Relaxed surfaces of Fe11Co2Pt3 (Pm-3m)

Miller indices refer to the conventional cell with roughly a = 5.9 Å. A slab's termination, or an adsorbate's site, needn't be the most stable one. Unless it was free, the lattice is the bulk crystal's, which may come from another functional.

A (110) slab (6 Co, 33 Fe and 9 Pt atoms, net moment 113.1 μB), relaxed in r2SCAN with the first 16 atoms held:
48
Lattice="5.8695 0 0 0 8.3007 0 0 0 24.646" pbc="T T F"
Fe 0 2.075 11.31
Pt 2.935 2.075 11.31
Fe 1.432 4.15 11.26
Fe 4.438 4.15 11.26
Fe 0 6.226 11.31
Pt 2.935 6.226 11.31
Fe 1.432 0 11.361
Fe 4.438 0 11.361
Co 0 0 13.386
Fe 2.935 0 13.386
Fe 1.432 2.025 13.386
Fe 4.438 2.025 13.386
Pt 0 4.15 13.386
Co 2.935 4.15 13.386
Fe 1.432 6.276 13.386
Fe 4.438 6.276 13.386
Fe 1.461 0 7.106
Fe 4.409 0 7.106
Pt 2.935 2.08 7.221
Fe 1.412 4.15 7.195
Fe 4.457 4.15 7.195
Pt 2.935 6.221 7.221
Fe 0 2.081 7.251
Fe 0 6.219 7.251
Pt 0 0 9.231
Co 2.935 0 9.247
Fe 1.432 2.128 9.228
Fe 4.437 2.128 9.228
Co 0 4.15 9.241
Fe 2.935 4.15 9.241
Fe 1.432 6.173 9.228
Fe 4.437 6.173 9.228
Fe 1.432 0 15.414
Fe 4.438 0 15.414
Fe 0 2.069 15.456
Pt 2.935 2.084 15.466
Fe 1.433 4.15 15.514
Fe 4.437 4.15 15.514
Fe 0 6.232 15.456
Pt 2.935 6.217 15.466
Co 2.935 0 17.342
Co 0 4.15 17.384
Pt 0 0 17.476
Fe 2.935 4.15 17.49
Fe 1.434 2.118 17.566
Fe 4.436 2.118 17.566
Fe 1.434 6.182 17.566
Fe 4.436 6.182 17.566

A (100) slab (4 Co, 22 Fe and 6 Pt atoms, net moment 76.2 μB), relaxed in r2SCAN with the first 16 atoms held:
32
Lattice="5.8695 0 0 0 5.8695 0 0 0 24.4562" pbc="T T F"
Fe 1.432 1.432 9.974
Fe 4.438 1.432 9.974
Fe 1.432 4.438 9.974
Fe 4.438 4.438 9.974
Fe 0 0 11.477
Pt 2.935 0 11.477
Pt 0 2.935 11.477
Co 2.935 2.935 11.477
Fe 1.432 1.432 12.98
Fe 4.438 1.432 12.98
Fe 1.432 4.438 12.98
Fe 4.438 4.438 12.98
Co 0 0 14.411
Fe 2.935 0 14.411
Fe 0 2.935 14.411
Pt 2.935 2.935 14.411
Fe 1.328 1.328 7.173
Fe 4.541 1.328 7.173
Fe 1.328 4.541 7.173
Fe 4.541 4.541 7.173
Pt 2.935 2.935 8.438
Fe 2.935 0 8.54
Fe 0 2.935 8.54
Co 0 0 8.596
Fe 1.433 1.433 15.9
Fe 4.436 1.433 15.9
Fe 1.433 4.436 15.9
Fe 4.436 4.436 15.9
Co 2.935 2.935 17.189
Fe 0 0 17.258
Pt 2.935 0 17.278
Pt 0 2.935 17.278

A (111) slab (8 Co, 44 Fe and 12 Pt atoms, net moment 153.9 μB), relaxed in r2SCAN with the first 24 atoms held:
64
Lattice="8.3007 0 0 4.1504 7.1887 0 0 0 26.9892" pbc="T T F"
Fe 4.15 2.396 11.285
Fe 8.301 2.338 11.366
Fe 6.175 6.019 11.366
Fe 10.426 6.019 11.366
Co 0 0 12.193
Pt 4.15 0 12.193
Pt 2.075 3.594 12.193
Pt 6.226 3.594 12.193
Fe 2.025 1.169 13.02
Fe 6.276 1.169 13.02
Fe 4.15 4.85 13.02
Fe 8.301 4.792 13.102
Co 4.15 2.396 13.888
Fe 8.301 2.396 13.888
Fe 6.226 5.991 13.888
Fe 10.376 5.991 13.888
Fe 0 0 14.673
Fe 6.276 3.623 14.755
Fe 10.326 3.623 14.755
Fe 8.301 7.131 14.755
Pt 2.075 1.198 15.582
Pt 6.226 1.198 15.582
Pt 4.15 4.792 15.582
Co 8.301 4.792 15.582
Fe 4.15 0.011 7.332
Fe 2.085 3.589 7.332
Fe 6.216 3.589 7.332
Co 0 0 7.384
Fe 2.133 1.232 8.084
Fe 6.167 1.232 8.084
Fe 4.15 4.725 8.084
Fe 8.301 4.792 8.051
Pt 8.301 2.38 8.683
Pt 6.211 5.999 8.683
Pt 10.39 5.999 8.683
Co 4.15 2.396 8.804
Fe 0 0 9.742
Fe 4.15 0.04 9.652
Fe 2.109 3.575 9.652
Fe 6.191 3.575 9.652
Fe 2.07 1.195 10.518
Fe 6.23 1.195 10.518
Fe 4.15 4.798 10.518
Co 8.301 4.792 10.526
Fe 8.301 2.453 16.389
Fe 6.275 5.962 16.389
Fe 10.327 5.962 16.389
Fe 4.15 2.396 16.455
Co 0 0 17.257
Fe 6.227 3.595 17.265
Fe 10.375 3.595 17.265
Fe 8.301 7.187 17.265
Fe 8.301 4.792 18.162
Fe 2.146 1.239 18.255
Fe 6.155 1.239 18.255
Fe 4.15 4.711 18.255
Co 4.15 2.396 18.823
Pt 8.301 2.387 18.9
Pt 6.218 5.995 18.9
Pt 10.384 5.995 18.9
Fe 4.15 0.104 19.643
Fe 2.165 3.542 19.643
Fe 6.135 3.542 19.643
Fe 0 0 19.688

A (210) slab (8 Co, 44 Fe and 12 Pt atoms, net moment 153 μB), relaxed in r2SCAN with the first 24 atoms held:
64
Lattice="5.8695 0 0 0 13.1246 0 0 0 24.0793" pbc="T T F"
Fe 0 0 10.407
Pt 2.935 0 10.407
Pt 0 6.562 10.407
Co 2.935 6.562 10.407
Fe 1.432 1.985 11.016
Fe 4.438 1.985 11.016
Fe 1.432 8.579 11.079
Fe 4.438 8.579 11.079
Fe 0 3.937 11.719
Pt 2.935 3.937 11.719
Co 0 10.5 11.719
Fe 2.935 10.5 11.719
Fe 1.432 5.89 12.423
Fe 4.438 5.89 12.423
Fe 1.432 12.421 12.36
Fe 4.438 12.421 12.36
Pt 0 1.312 13.032
Co 2.935 1.312 13.032
Fe 0 7.875 13.032
Pt 2.935 7.875 13.032
Fe 1.432 9.859 13.641
Fe 4.438 9.859 13.641
Fe 1.432 3.329 13.704
Fe 4.438 3.329 13.704
Fe 1.493 9.948 7.215
Fe 4.377 9.948 7.215
Fe 1.358 3.186 7.293
Fe 4.512 3.186 7.293
Pt 2.935 5.153 7.814
Fe 0 5.142 7.871
Pt 0 11.857 7.866
Co 2.935 11.757 8.005
Fe 1.437 7.168 8.331
Fe 4.433 7.168 8.331
Fe 1.478 0.737 8.36
Fe 4.392 0.737 8.36
Fe 0 9.15 9.048
Co 0 2.585 9.13
Fe 2.935 2.594 9.104
Pt 2.935 9.102 9.07
Fe 1.437 4.546 9.743
Fe 4.433 4.546 9.743
Fe 1.434 11.121 9.823
Fe 4.436 11.121 9.823
Co 0 5.279 14.34
Fe 2.935 5.254 14.339
Fe 0 11.802 14.318
Pt 2.935 11.832 14.34
Fe 1.432 0.687 15.038
Fe 4.438 0.687 15.038
Fe 1.416 7.222 14.973
Fe 4.453 7.222 14.973
Fe 0 2.673 15.627
Co 2.935 9.25 15.568
Pt 2.935 2.692 15.684
Pt 0 9.256 15.679
Fe 1.38 4.659 16.255
Fe 4.49 4.659 16.255
Fe 1.455 11.236 16.329
Fe 4.415 11.236 16.329
Fe 2.935 0.236 16.823
Fe 0 6.855 16.843
Co 0 13.09 16.769
Pt 2.935 6.567 16.855

A (221) slab (12 Co, 66 Fe and 18 Pt atoms, net moment 228.9 μB), relaxed in r2SCAN with the first 36 atoms held:
96
Lattice="8.3007 0 0 4.1504 12.4511 0 0 0 26.0063" pbc="T T F"
Fe 2.025 1.417 11.023
Fe 6.276 1.417 11.023
Fe 4.15 7.659 10.976
Fe 8.301 7.626 11.07
Pt 4.15 2.767 11.5
Co 8.301 2.767 11.5
Fe 6.226 8.992 11.5
Fe 10.376 8.992 11.5
Fe 4.15 10.359 11.93
Fe 2.025 4.117 11.978
Fe 6.276 4.117 11.978
Fe 8.301 10.326 12.025
Co 4.15 5.534 12.479
Fe 8.301 5.534 12.479
Pt 6.226 11.759 12.479
Pt 10.376 11.759 12.479
Fe 8.301 0.742 12.932
Fe 4.15 0.708 13.027
Fe 6.276 6.951 12.98
Fe 10.326 6.951 12.98
Fe 2.075 2.075 13.457
Fe 6.226 2.075 13.457
Pt 4.15 8.301 13.457
Co 8.301 8.301 13.457
Fe 8.301 3.442 13.887
Fe 6.276 9.651 13.934
Fe 10.326 9.651 13.934
Fe 4.15 3.409 13.981
Pt 2.075 4.842 14.435
Pt 6.226 4.842 14.435
Co 4.15 11.068 14.435
Fe 8.301 11.068 14.435
Fe 2.125 0.033 14.936
Fe 6.175 0.033 14.936
Fe 8.301 6.276 14.889
Fe 4.15 6.242 14.983
Fe 2.157 2.944 7.244
Fe 6.146 2.944 7.244
Pt 8.302 4.251 7.707
Co 4.151 4.221 7.805
Fe 6.234 10.43 7.801
Fe 10.37 10.43 7.801
Fe 2.132 5.588 8.055
Fe 6.17 5.588 8.055
Fe 8.302 11.849 8.12
Fe 4.152 11.778 8.173
Pt 2.073 0.722 8.576
Pt 6.23 0.722 8.576
Fe 4.151 6.929 8.609
Co 8.301 6.879 8.742
Fe 4.151 2.125 8.912
Fe 8.301 2.097 8.992
Fe 6.177 8.279 9.061
Fe 10.426 8.279 9.061
Pt 8.302 9.637 9.436
Co 4.151 9.668 9.508
Fe 2.078 3.475 9.56
Fe 6.223 3.475 9.56
Fe 4.15 4.834 10.017
Fe 6.178 11.028 10.036
Fe 10.425 11.028 10.036
Fe 8.301 4.802 10.106
Co 4.151 -0.001 10.538
Fe 8.301 0.013 10.525
Pt 2.082 6.223 10.541
Pt 6.219 6.222 10.541
Co 4.15 1.384 15.394
Pt 8.301 1.401 15.395
Fe 6.225 7.603 15.405
Fe 10.376 7.603 15.405
Fe 8.3 8.974 15.807
Fe 2.133 2.725 15.857
Fe 6.167 2.725 15.857
Fe 4.149 8.974 15.901
Fe 4.15 4.153 16.378
Co 8.3 4.151 16.364
Pt 6.241 10.405 16.515
Pt 10.358 10.405 16.516
Fe 8.3 11.85 16.825
Fe 4.15 11.81 16.866
Fe 2.14 5.595 16.992
Fe 6.159 5.595 16.992
Fe 2.084 0.701 17.279
Fe 6.215 0.701 17.279
Co 4.15 6.917 17.274
Pt 8.3 6.89 17.368
Fe 4.149 1.993 17.788
Fe 6.159 8.176 17.769
Fe 10.441 8.176 17.769
Fe 8.3 1.99 17.889
Fe 4.149 9.629 18.122
Co 8.299 9.574 18.082
Pt 2.078 3.413 18.221
Pt 6.22 3.413 18.221
Fe 8.3 4.74 18.72
Fe 4.149 4.85 18.653
